Relaxed structures: TiN(001) on KBr(001) (rock salt structure)

The metal film is strained to fit the substrate, and the learned potential PET-MAD placed it. DFT then relaxed the substrate's upper half and the film's two nearest planes, with the rest of the film rigid.

The substrate's slab alone (6 Br and 6 K atoms), relaxed in r2SCAN+rVV10:
12
Lattice="4.6221 4.6221 0 -4.6221 4.6221 0 0 0 27.2934" pbc="T T F"
K 0.002 4.617 5.517
Br -2.311 6.929 5.5
Br 2.312 6.929 5.5
K 0.002 9.239 5.517
Br 0 0 8.8
K -2.311 2.311 8.8
K 2.311 2.311 8.8
Br 0 4.622 8.8
K 0.001 0.001 12.086
Br 2.306 2.309 12.097
K 0.001 4.623 12.086
Br 2.306 6.932 12.097

The strained film alone (20 N and 20 Ti atoms), relaxed in r2SCAN+rVV10:
40
Lattice="4.6221 4.6221 0 -4.6221 4.6221 0 0 0 27.2934" pbc="T T F"
N 1.958 2.394 14.263
N -0.816 3.318 14.263
N -3.589 4.242 14.263
N 2.882 5.167 14.263
N 0.109 6.091 14.263
Ti 0.109 1.469 14.432
Ti 1.033 4.242 14.432
Ti -1.74 5.167 14.432
Ti 1.958 7.016 14.432
Ti -0.815 7.94 14.432
N 0.109 1.469 16.448
N 1.033 4.243 16.448
N -1.74 5.167 16.448
N 1.958 7.016 16.448
N -0.816 7.94 16.448
Ti 1.958 2.394 16.451
Ti -0.815 3.318 16.451
Ti -3.589 4.243 16.451
Ti 2.882 5.167 16.451
Ti 0.109 6.091 16.451
Ti 0.108 1.469 18.594
N 1.957 2.393 18.594
N -0.816 3.318 18.594
N -3.589 4.242 18.594
Ti 1.033 4.242 18.594
Ti -1.74 5.167 18.594
N 2.882 5.167 18.594
N 0.108 6.091 18.594
Ti 1.957 7.016 18.594
Ti -0.816 7.94 18.594
N 0.108 1.469 20.706
Ti 1.957 2.393 20.706
Ti -0.816 3.318 20.706
Ti -3.589 4.242 20.706
N 1.033 4.242 20.706
N -1.74 5.167 20.706
Ti 2.882 5.167 20.706
Ti 0.108 6.091 20.706
N 1.957 7.016 20.706
N -0.816 7.94 20.706
